Relaxed structures from a DFT study of these cases:
- an O vacancy with added 2 F near the interface of amorphous HfO2 on amorphous InGaZn4O7
- an O vacancy near the interface of amorphous HfO2 on amorphous InGaZn4O7

They can include metastable forms and reference structures, such as a clean host or a free molecule. Learned potentials proposed many of the starting structures, and made any amorphous part.

A periodic cell (F2Ga11Hf40In11O156Zn44), relaxed in r2SCAN:
264
Lattice="11 0 0 0 11 0 0 0 26.5684" pbc="T T T"
O 4.391 8.602 0.129
O 10.959 7.101 0.538
O 2.956 6.459 0.655
In 1.464 2.491 0.868
O 6.771 8.954 0.904
O 9.716 9.478 0.87
Zn 7.323 7.087 1.08
Zn 0.156 10.765 1.057
O 6.16 5.53 1.326
Zn 5.877 1.769 1.435
Zn 2.851 8.351 1.423
O 1.286 4.462 1.489
O 1.849 9.94 1.524
O 5.149 10.954 1.535
In 7.986 10.496 1.573
O 10.847 1.546 2.048
Zn 4.405 5.992 1.977
Zn 3.313 0.035 2.187
Zn 10.174 7.91 2.159
O 7.774 1.41 2.336
O 2.599 1.833 2.514
Zn 5.528 9.121 2.477
O 5.364 3.212 2.598
O 8.88 4.077 2.648
Zn 6.9 4.319 2.682
O 8.424 7.227 2.746
Ga 9.283 2.315 2.794
O 4.222 7.792 2.874
Zn 1.449 5.15 3.244
O 3.429 5.409 3.629
O 0.102 6.508 3.644
O 7.033 9.929 3.58
Zn 0.961 1.801 3.754
In 3.712 3.191 3.769
O 10.224 9.168 3.915
In 9.033 5.665 4.061
O 3.961 10.577 4.052
Zn 5.778 0.203 4.393
Zn 8.193 8.628 4.376
O 9.928 1.835 4.546
O 1.694 3.499 4.481
O 7.084 4.828 4.612
Ga 3.602 7.056 4.59
O 2.168 8.355 4.608
Ga 0.376 7.957 4.766
Zn 10.105 10.896 4.816
O 5.015 2.028 5.05
O 1.227 0.29 5.176
Ga 2.708 10.036 5.212
Zn 6.37 3.311 5.471
O 8.228 7.158 5.609
O 5.022 7.37 5.72
O 10.027 4.915 5.799
Zn 1.03 4.66 5.968
Zn 6.485 6.102 6.047
Zn 9.544 3.036 6.127
O 2.341 6.084 6.286
O 8.961 10.324 6.267
O 6.023 10.824 6.399
O 0.051 7.924 6.575
Ga 1.133 1.377 6.717
Zn 5.356 8.972 6.748
Zn 4.665 1.27 6.785
O 7.759 2.378 6.763
O 5.321 4.484 6.856
O 3.279 9.493 6.922
Ga 7.709 0.448 6.993
O 0.416 3.027 7.026
In 9.435 6.519 7.201
O 2.829 1.144 7.424
Zn 3.678 5.276 7.457
Zn 1.968 7.657 7.553
Zn 10.32 9.524 7.554
O 0.033 0.394 7.826
O 7.603 5.516 7.941
In 6.562 3.643 8.398
O 6.349 8.366 8.357
O 5.217 2.004 8.514
Ga 2.632 10.483 8.488
O 10.664 5.629 8.65
O 7.689 0.227 8.81
O 3.472 6.948 8.849
O 1.341 9.145 8.779
Zn 0.589 3.957 8.861
O 2.585 4.164 8.868
O 9.456 8.174 8.958
Zn 3.3 2.374 9.205
In 6.651 6.494 9.53
Zn 4.616 8.405 9.474
Zn 5.744 0.526 9.627
Ga 0.217 1.04 9.56
O 4.164 10.278 9.608
O 2.026 0.775 9.866
In 7.707 9.325 9.895
O 5.324 4.898 9.985
O 10.757 2.696 10.079
Ga 10.047 6.471 10.141
O 7.348 3.135 10.383
In 3.285 5.524 10.416
Zn 8.224 1.365 10.499
In 0.097 9.122 10.511
O 10.076 10.937 10.45
O 8.316 6.213 10.846
O 6.034 8.024 10.859
O 4.034 2.158 11.05
O 6.865 0.006 11.145
O 0.465 7.163 11.114
F 10.323 4.82 11.326
Zn 5.553 3.386 11.367
In 3.329 0.058 11.568
Zn 8.326 4.372 11.552
O 8.944 8.897 11.577
O 1.641 9.774 11.922
O 2.211 4.654 12
Zn 10.7 2.692 12.085
O 3.755 6.864 12.097
Zn 2.165 7.966 12.198
O 9.018 1.614 12.348
Zn 9.341 10.668 12.325
Zn 2.674 2.733 12.365
Zn 8.299 7.406 12.605
Ga 5.179 7.976 12.598
O 4.686 9.749 12.573
Zn 0.53 5.574 12.861
O 1.114 1.696 12.973
Zn 6.321 10.843 13.001
O 5.106 4.063 13.143
O 6.553 7.047 13.441
O 3.778 0.941 13.486
O 8.126 4.155 13.462
Zn 3.444 5.173 13.572
O 10.765 3.903 13.735
O 6.516 1.683 13.826
O 9.644 6.603 13.815
O 1.429 7.144 13.759
Zn 1.039 10.911 13.781
Ga 8.246 2.338 13.928
O 10.24 9.966 13.885
Zn 6.445 5.09 14.022
O 2.903 3.262 14.329
Zn 10.765 8.118 14.337
O 7.186 9.621 14.258
Zn 4.074 10.278 14.639
Hf 4.768 2.282 14.688
O 4.515 8.243 14.72
O 2.163 9.764 14.922
Hf 1.087 2.814 14.994
O 9.335 1.515 15.179
Hf 9.381 5.154 15.249
O 3.145 5.784 15.426
Hf 2.577 7.722 15.442
Hf 8.763 10.33 15.374
Hf 6.543 7.84 15.533
O 7.353 5.887 15.588
O 0.974 0.971 15.666
F 0.304 4.633 15.879
O 4.758 0.741 16.048
O 5.15 3.836 16.005
O 8.246 3.692 16.124
O 0.637 7.875 16.146
O 8.476 8.357 16.08
O 7.54 0.472 16.523
O 10.27 9.975 16.625
O 2.053 3.194 16.83
Hf 1.306 10.317 16.891
O 5.439 6.603 16.994
O 5.885 9.136 16.988
Hf 3.435 4.658 17.11
O 9.639 6.031 17.103
Hf 8.762 2.042 17.241
O 2.904 8.797 17.193
Hf 6.664 4.748 17.354
Hf 10.106 7.977 17.464
Hf 5.856 0.101 17.651
O 1.987 0.659 18.146
O 10.271 3.488 18.104
Hf 4.497 7.959 18.167
O 10.213 0.998 18.276
O 7.311 2.94 18.319
O 3.003 6.26 18.311
Hf 0.971 2.305 18.486
O 4.937 4.297 18.48
O 0.366 9.333 18.658
O 7.659 5.843 18.797
O 8.745 8.677 18.899
O 7.547 0.369 18.966
O 4.756 9.906 18.967
O 5.132 1.525 19.204
O 2.329 3.83 19.226
Hf 9.584 5.126 19.163
O 0.211 6.72 19.193
Hf 9.371 10.609 19.563
O 5.612 7.429 19.822
Hf 4.212 3.268 20.07
Hf 1.827 5.689 20.059
Hf 7.236 2.027 20.322
Hf 7.659 7.659 20.257
O 8.651 3.664 20.423
Hf 1.115 8.852 20.41
O 0.668 2.017 20.502
Hf 4.39 0.005 20.557
O 2.725 7.578 20.631
O 2.425 10.356 20.595
O 10.953 4.674 20.745
O 9.009 1.145 20.836
O 8.998 6.417 20.938
O 5.906 3.441 21.111
O 10.89 10.384 21.053
O 3.37 1.706 21.184
O 3.579 5.023 21.186
O 8.361 9.527 21.279
O 6.199 0.52 21.416
Hf 10.052 2.76 21.549
Hf 4.689 7.373 21.663
Hf 1.609 0.775 21.853
O 4.724 9.45 21.876
O 10.97 7.992 22.037
O 6.717 7.973 22.136
O 1.402 5.932 22.312
Hf 10.217 5.892 22.465
O 7.823 2.515 22.684
O 5.738 5.888 22.653
Hf 6.616 10.022 22.689
Hf 9.894 9.872 22.837
O 10.851 1.164 22.949
O 1.728 3.227 22.943
Hf 6.54 4.067 22.983
O 1.63 9.724 23
Hf 2.943 4.667 23.123
O 10.299 3.937 23.209
O 8.268 5.474 23.439
O 3.57 7.293 23.363
Hf 1.54 7.706 23.45
O 4.615 3.483 23.641
O 8.287 10.876 23.565
O 2.379 0.991 23.796
O 8.844 8.254 23.764
Hf 7.108 7.073 24.08
O 5.715 0.601 24.239
Hf 0.524 2.47 24.501
O 10.962 6.717 24.464
O 6.064 8.892 24.491
Hf 7.749 1.502 24.646
O 10.775 9.675 24.736
Hf 4.06 1.883 24.863
Zn 9.126 4.14 24.899
O 2.46 5.661 24.851
O 7.175 3.572 24.986
Hf 1.836 10.425 24.998
O 9.537 2.087 25.114
O 5.604 6.114 25.261
O 2.142 8.407 25.282
Hf 3.908 7.147 25.464
O 2.377 2.909 25.603
Hf 9.854 8.086 25.626
O 10.966 4.108 25.745
O 3.656 0.018 25.777
O 8.189 6.994 25.898
Hf 5.552 10.176 26.049
O 0.812 0.868 26.064
O 7.268 0.386 26.324
Zn 5.897 4.394 26.266
O 5.093 2.602 26.399
Hf 1.098 5.622 26.406

A periodic cell (F2Ga11Hf40In11O156Zn44), relaxed in r2SCAN:
264
Lattice="11 0 0 0 11 0 0 0 26.5684" pbc="T T T"
O 4.391 8.596 0.126
O 10.945 7.113 0.555
O 2.941 6.46 0.655
In 1.449 2.528 0.835
O 6.763 8.96 0.911
O 9.699 9.49 0.879
Zn 0.118 10.797 1.04
Zn 7.326 7.1 1.103
O 6.153 5.55 1.303
O 1.861 9.973 1.344
Zn 5.879 1.78 1.439
Zn 2.846 8.361 1.432
O 1.266 4.483 1.477
O 5.153 10.965 1.521
In 7.971 10.504 1.595
O 10.831 1.573 2.014
Zn 4.41 6.01 1.975
Zn 3.297 0.054 2.123
Zn 10.151 7.926 2.176
O 7.777 1.44 2.311
O 2.599 1.855 2.459
Zn 5.511 9.121 2.489
O 5.365 3.25 2.556
O 8.877 4.132 2.635
Zn 6.901 4.359 2.672
Ga 9.274 2.37 2.762
O 8.403 7.263 2.768
O 4.195 7.802 2.864
Zn 1.444 5.185 3.22
O 3.425 5.413 3.594
O 0.087 6.527 3.64
O 7.005 9.954 3.565
Zn 0.959 1.845 3.701
In 3.708 3.212 3.725
O 10.22 9.193 3.901
O 3.924 10.605 3.998
In 9.018 5.711 4.09
Zn 5.736 0.213 4.372
O 1.693 3.52 4.437
Zn 8.176 8.703 4.43
O 9.931 1.907 4.506
O 2.144 8.385 4.528
O 7.071 4.888 4.588
Ga 3.552 7.044 4.603
Zn 10.101 10.967 4.697
Ga 0.368 7.975 4.763
O 5.015 2.058 4.998
O 1.214 0.312 5.084
Ga 2.686 10.048 5.168
Zn 6.357 3.36 5.434
O 8.22 7.215 5.638
O 5 7.396 5.686
O 10.014 4.978 5.828
Zn 1.009 4.702 5.895
Zn 6.47 6.151 6.05
Zn 9.538 3.089 6.109
O 8.839 10.428 6.068
O 2.339 6.126 6.172
O 5.947 10.832 6.375
Ga 1.149 1.389 6.624
O 0.056 7.987 6.572
Zn 4.638 1.319 6.732
O 7.738 2.435 6.714
O 5.335 4.504 6.806
Zn 5.27 8.962 6.798
Ga 7.623 0.517 6.912
O 3.208 9.469 6.885
O 0.432 3.033 6.952
O 2.823 1.099 7.345
In 9.39 6.622 7.278
Zn 10.134 9.62 7.323
Zn 3.7 5.333 7.386
Zn 1.988 7.702 7.528
O 0.042 0.361 7.704
O 7.554 5.568 7.942
In 6.543 3.689 8.376
O 6.225 8.351 8.393
O 5.207 2.044 8.459
Ga 2.623 10.468 8.475
O 7.641 0.293 8.726
Zn 0.719 4.05 8.714
O 2.72 4.13 8.728
O 10.495 5.606 8.679
O 3.47 6.887 8.715
O 9.297 8.483 8.715
O 1.415 9.103 8.885
Zn 3.298 2.362 9.157
Ga 0.227 1.072 9.402
Zn 5.687 0.582 9.59
In 6.749 6.506 9.602
Zn 4.508 8.299 9.632
O 4.159 10.253 9.605
O 2.022 0.832 9.784
In 7.572 9.399 9.789
O 10.751 2.758 9.874
O 5.376 4.93 10.067
In 10.784 9.1 10.222
O 10.066 0.073 10.392
Zn 8.243 1.35 10.416
O 7.356 3.118 10.363
F 1.188 5.296 10.414
In 3.303 5.521 10.387
Ga 10.362 6.058 10.434
O 8.492 6.098 10.888
O 6.179 8.035 10.908
O 4.05 2.143 11.011
O 6.823 0.09 11.088
Zn 5.554 3.361 11.348
O 0.185 7.425 11.31
In 3.357 0.041 11.524
O 3.673 7.356 11.52
O 8.829 9.02 11.476
Zn 8.292 4.294 11.589
Zn 10.773 2.52 11.775
F 10.412 4.614 11.882
Zn 1.96 8.096 12.026
O 1.581 9.989 11.976
O 9.072 1.654 12.316
O 2.634 4.705 12.328
Zn 9.412 10.688 12.277
Zn 2.822 2.703 12.473
Zn 8.288 7.466 12.495
Ga 5.128 7.987 12.556
O 4.744 9.8 12.62
Zn 6.431 10.794 12.95
O 1.06 1.938 13.006
O 5.265 3.924 13.228
Zn 0.953 5.41 13.165
O 3.797 1.013 13.441
O 6.511 7.009 13.375
O 8.254 4.131 13.514
O 1.501 7.203 13.697
Zn 1.069 10.893 13.721
O 6.63 1.576 13.887
Ga 8.318 2.313 13.919
Zn 6.564 5.109 13.948
O 9.468 6.75 13.901
O 10.221 9.993 13.878
Zn 3.7 4.935 13.951
Zn 10.782 8.115 14.229
O 7.195 9.564 14.279
O 2.984 3.137 14.539
O 0.024 4.369 14.59
O 4.521 8.138 14.633
Zn 4.101 10.278 14.564
Hf 4.878 2.198 14.74
O 2.242 9.756 14.912
Hf 1.127 2.707 15.044
O 9.411 1.579 15.207
Hf 9.316 5.301 15.3
Hf 2.596 7.732 15.4
Hf 8.773 10.307 15.392
Hf 6.534 7.848 15.498
O 1.014 0.85 15.594
O 3.065 5.759 15.55
O 7.288 5.907 15.6
O 4.784 0.646 16.038
O 5.1 3.785 16.065
O 0.646 7.92 16.088
O 8.221 3.771 16.188
O 8.47 8.369 16.153
O 7.577 0.471 16.543
O 10.292 9.995 16.627
O 1.789 3.331 16.865
Hf 1.35 10.274 16.875
O 5.399 6.559 17.012
O 5.865 9.095 16.973
O 9.832 6.021 17.1
Hf 8.769 2.092 17.219
Hf 3.373 4.62 17.231
O 2.916 8.742 17.189
Hf 6.619 4.718 17.363
Hf 10.137 8.018 17.456
Hf 5.878 0.048 17.678
O 1.963 0.7 18.092
O 10.25 3.509 18.07
Hf 4.495 7.906 18.186
O 10.168 1.018 18.304
O 7.26 2.855 18.312
O 3.007 6.23 18.401
Hf 0.903 2.288 18.547
O 4.917 4.257 18.535
O 0.398 9.342 18.63
O 7.704 5.809 18.732
O 8.794 8.643 18.929
O 7.497 0.258 19.018
O 4.752 9.861 18.97
O 5.103 1.478 19.211
O 2.339 3.796 19.234
Hf 9.584 5.116 19.189
O 0.269 6.783 19.3
Hf 9.36 10.592 19.578
O 5.639 7.405 19.839
Hf 4.203 3.213 20.121
Hf 1.829 5.653 20.139
Hf 7.215 1.979 20.309
Hf 7.673 7.678 20.301
O 8.655 3.624 20.378
Hf 1.08 8.771 20.393
O 0.633 1.983 20.538
O 2.402 10.302 20.589
Hf 4.366 10.953 20.564
O 2.722 7.548 20.699
O 8.983 1.111 20.847
O 10.946 4.649 20.753
O 8.975 6.382 20.952
O 5.915 3.397 21.123
O 10.879 10.329 21.052
O 3.348 1.65 21.204
O 3.576 4.97 21.228
O 8.355 9.504 21.288
O 6.17 0.508 21.432
Hf 10.005 2.733 21.584
Hf 4.699 7.35 21.683
Hf 1.588 0.71 21.872
O 4.718 9.424 21.891
O 10.964 7.955 22.058
O 6.716 7.97 22.164
O 1.401 5.892 22.34
Hf 10.207 5.886 22.5
O 5.768 5.864 22.641
O 7.874 2.525 22.679
Hf 6.604 10.025 22.715
O 1.722 3.186 22.93
Hf 9.907 9.852 22.864
O 10.829 1.126 22.956
Hf 6.551 4.048 22.99
O 1.595 9.708 23.031
O 10.304 3.926 23.22
Hf 2.934 4.618 23.164
O 3.59 7.279 23.381
O 8.284 5.465 23.464
Hf 1.56 7.685 23.453
O 4.627 3.455 23.63
O 8.293 10.867 23.563
O 2.358 0.956 23.812
O 8.857 8.237 23.773
Hf 7.111 7.063 24.098
O 5.732 0.578 24.228
Hf 0.531 2.442 24.495
O 10.967 6.71 24.484
O 6.076 8.88 24.505
Hf 7.759 1.484 24.662
O 10.758 9.687 24.776
Hf 4.064 1.857 24.857
Zn 9.139 4.119 24.919
O 2.457 5.655 24.857
O 7.18 3.554 24.986
O 9.542 2.078 25.124
Hf 1.834 10.403 25.055
O 5.601 6.091 25.247
O 2.134 8.376 25.286
Hf 3.911 7.132 25.479
O 2.399 2.91 25.567
Hf 9.847 8.091 25.65
O 10.989 4.088 25.749
O 3.672 0.008 25.771
O 8.182 6.999 25.913
O 0.809 0.891 26.056
Hf 5.564 10.164 26.062
O 7.286 0.37 26.319
Zn 5.897 4.38 26.272
O 5.104 2.582 26.379
Hf 1.085 5.645 26.402

A periodic cell (F2Ga11Hf40In11O156Zn44), relaxed in r2SCAN:
264
Lattice="11 0 0 0 11 0 0 0 26.5684" pbc="T T T"
O 4.381 8.604 0.135
O 10.945 7.107 0.555
O 2.946 6.457 0.659
In 1.462 2.506 0.846
O 6.761 8.946 0.918
O 9.706 9.48 0.885
Zn 0.137 10.776 1.047
Zn 7.34 7.089 1.114
O 6.171 5.53 1.313
Zn 5.898 1.775 1.433
O 1.865 9.958 1.407
O 1.271 4.464 1.482
Zn 2.855 8.349 1.458
O 5.17 10.96 1.524
In 7.973 10.486 1.598
O 10.852 1.552 2.032
Zn 4.42 5.989 1.972
Zn 3.318 0.043 2.128
Zn 10.153 7.908 2.186
O 7.794 1.415 2.323
O 2.623 1.844 2.467
Zn 5.523 9.104 2.511
O 5.4 3.218 2.585
O 8.904 4.093 2.673
Zn 6.928 4.341 2.683
Ga 9.294 2.328 2.795
O 8.417 7.227 2.785
O 4.213 7.771 2.876
Zn 1.459 5.132 3.241
O 3.444 5.375 3.592
O 7.029 9.922 3.584
Zn 0.984 1.807 3.709
In 3.735 3.183 3.746
O 0.103 6.47 3.66
O 10.252 9.139 3.922
O 3.963 10.562 3.987
In 9.047 5.676 4.116
Zn 5.76 0.195 4.385
O 9.951 1.841 4.536
O 1.712 3.478 4.47
O 2.167 8.345 4.546
Zn 8.201 8.676 4.479
O 7.096 4.851 4.607
Ga 3.574 7 4.613
Zn 10.139 10.903 4.748
Ga 0.394 7.917 4.777
O 5.025 2.029 5.034
O 1.257 0.277 5.072
Ga 2.722 10.012 5.156
Zn 6.384 3.321 5.451
O 8.267 7.158 5.672
O 5.024 7.366 5.698
O 10.047 4.911 5.872
Zn 1.053 4.64 5.955
Zn 6.503 6.128 6.045
Zn 9.553 3.02 6.139
O 8.863 10.306 6.096
O 2.374 6.093 6.16
O 5.964 10.799 6.381
Ga 1.176 1.327 6.625
O 0.088 7.885 6.59
O 7.749 2.368 6.71
Zn 4.673 1.291 6.781
O 5.357 4.497 6.824
Zn 5.288 8.933 6.812
Ga 7.656 0.446 6.898
O 3.235 9.472 6.886
O 0.449 2.959 6.999
In 9.455 6.505 7.311
O 2.844 1.113 7.373
Zn 3.713 5.322 7.399
Zn 10.166 9.487 7.39
Zn 2.022 7.687 7.513
O 0.063 0.243 7.641
O 7.611 5.517 7.997
In 6.522 3.669 8.402
O 6.252 8.356 8.417
O 5.197 2.014 8.525
Ga 2.635 10.466 8.483
O 7.684 0.221 8.707
O 2.632 4.219 8.738
O 3.503 6.922 8.707
Zn 0.584 3.802 8.827
O 10.639 5.494 8.768
O 9.41 8.288 8.803
O 1.46 9.064 8.879
Zn 3.241 2.405 9.182
Ga 0.126 0.928 9.355
Zn 5.782 0.519 9.605
In 6.68 6.516 9.572
O 4.165 10.299 9.63
O 10.151 2.449 9.703
Zn 4.541 8.359 9.659
O 1.937 0.8 9.755
In 7.748 9.351 9.831
O 5.302 4.959 10.036
Zn 8.351 1.444 10.268
In 3.227 5.582 10.349
O 7.245 3.112 10.388
Ga 10.167 6.085 10.394
In 0.003 8.969 10.387
O 10.093 10.84 10.376
F 1.337 3.244 10.682
O 8.391 6.07 10.901
O 6.296 8.073 10.934
O 3.958 2.186 11.049
O 6.997 0.048 11.084
O 0.502 7.057 11.149
Zn 5.471 3.395 11.341
In 3.3 0.109 11.535
O 3.779 7.405 11.478
O 9.02 8.842 11.527
Zn 8.225 4.246 11.59
Zn 10.725 2.447 11.671
F 10.391 4.581 11.684
O 1.56 9.911 11.94
Zn 2.134 8.092 12.134
O 2.451 4.957 12.235
Zn 9.327 10.657 12.228
O 9.038 1.632 12.299
Zn 2.596 2.881 12.318
Zn 8.242 7.419 12.548
Ga 5.201 8.07 12.535
O 4.751 9.861 12.561
Zn 6.414 10.866 12.92
O 0.971 1.865 13.018
Zn 0.699 5.62 13.081
O 5.164 4.029 13.186
O 6.489 7.034 13.416
O 3.703 0.981 13.483
O 8.213 4.147 13.507
O 1.462 7.317 13.738
Zn 1.028 10.934 13.72
O 6.545 1.66 13.819
Zn 3.565 5.048 13.845
O 9.578 6.713 13.837
Ga 8.277 2.317 13.878
O 10.193 10.048 13.87
Zn 6.502 5.102 13.983
O 7.173 9.609 14.248
Zn 10.739 8.201 14.299
O 2.903 3.224 14.362
O 10.974 4.39 14.538
O 4.492 8.236 14.63
Zn 4.08 10.317 14.575
Hf 4.779 2.253 14.669
O 2.187 9.827 14.931
Hf 1.083 2.744 14.983
O 9.346 1.591 15.187
Hf 9.298 5.311 15.312
Hf 2.58 7.798 15.431
Hf 8.74 10.353 15.367
O 3.047 5.824 15.518
Hf 6.505 7.879 15.505
O 7.282 5.933 15.588
O 0.945 0.931 15.667
O 4.759 0.741 16.035
O 5.049 3.835 16.021
O 0.632 7.976 16.128
O 8.46 8.373 16.098
O 8.207 3.791 16.187
O 7.536 0.505 16.519
O 10.236 10.025 16.628
O 1.819 3.364 16.801
Hf 1.303 10.334 16.889
O 5.387 6.615 16.989
O 5.847 9.15 16.959
O 9.827 6.052 17.093
Hf 8.744 2.102 17.214
Hf 3.366 4.671 17.188
O 2.9 8.81 17.208
Hf 6.602 4.735 17.352
Hf 10.101 8.056 17.46
Hf 5.849 0.11 17.657
O 10.245 3.542 18.04
O 1.971 0.73 18.114
Hf 4.487 7.955 18.186
O 10.166 1.054 18.291
O 7.239 2.89 18.301
O 3.001 6.279 18.38
Hf 0.909 2.33 18.506
O 4.902 4.292 18.509
O 0.332 9.405 18.647
O 7.687 5.821 18.708
O 8.743 8.681 18.908
O 7.505 0.317 18.986
O 4.759 9.9 18.97
O 5.096 1.512 19.208
O 2.325 3.837 19.2
Hf 9.565 5.131 19.175
O 0.27 6.843 19.3
Hf 9.361 10.621 19.562
O 5.629 7.434 19.834
Hf 4.192 3.246 20.096
Hf 1.825 5.691 20.117
Hf 7.207 2.003 20.305
Hf 7.659 7.713 20.305
O 8.65 3.643 20.36
Hf 1.063 8.795 20.387
O 0.631 2.017 20.511
O 2.394 10.326 20.578
Hf 4.356 10.984 20.56
O 10.937 4.683 20.732
O 2.715 7.579 20.692
O 8.979 1.133 20.84
O 8.963 6.407 20.933
O 5.9 3.427 21.108
O 10.871 10.358 21.055
O 3.336 1.685 21.186
O 3.564 4.997 21.208
O 8.349 9.525 21.28
O 6.166 0.527 21.423
Hf 10.007 2.753 21.566
Hf 4.687 7.379 21.68
Hf 1.579 0.739 21.849
O 4.702 9.451 21.893
O 10.948 7.979 22.052
O 6.704 7.997 22.166
O 1.391 5.916 22.327
Hf 10.198 5.905 22.482
O 5.753 5.886 22.639
O 7.856 2.543 22.666
Hf 6.587 10.05 22.72
O 10.829 1.156 22.945
O 1.721 3.219 22.941
Hf 9.894 9.87 22.859
Hf 6.539 4.067 22.98
O 1.593 9.723 23.016
O 10.296 3.947 23.202
Hf 2.934 4.652 23.152
O 8.272 5.486 23.447
O 3.575 7.278 23.375
Hf 1.546 7.703 23.447
O 4.618 3.474 23.631
O 8.283 10.888 23.557
O 2.361 0.975 23.795
O 8.841 8.259 23.777
Hf 7.102 7.08 24.1
O 5.725 0.589 24.225
Hf 0.528 2.461 24.494
O 10.958 6.726 24.471
O 6.059 8.891 24.508
Hf 7.75 1.5 24.663
O 10.757 9.693 24.765
Hf 4.059 1.873 24.856
Zn 9.133 4.138 24.9
O 2.45 5.661 24.861
O 7.178 3.571 24.976
Hf 1.832 10.419 25.027
O 9.537 2.092 25.111
O 5.594 6.105 25.253
O 2.135 8.396 25.276
Hf 3.9 7.144 25.481
O 2.393 2.91 25.58
Hf 9.848 8.094 25.646
O 10.978 4.103 25.736
O 3.664 0.02 25.77
O 8.182 7.001 25.912
O 0.806 0.887 26.055
Hf 5.555 10.169 26.072
O 7.285 0.372 26.319
Zn 5.902 4.388 26.268
O 5.11 2.587 26.38
Hf 1.087 5.635 26.414
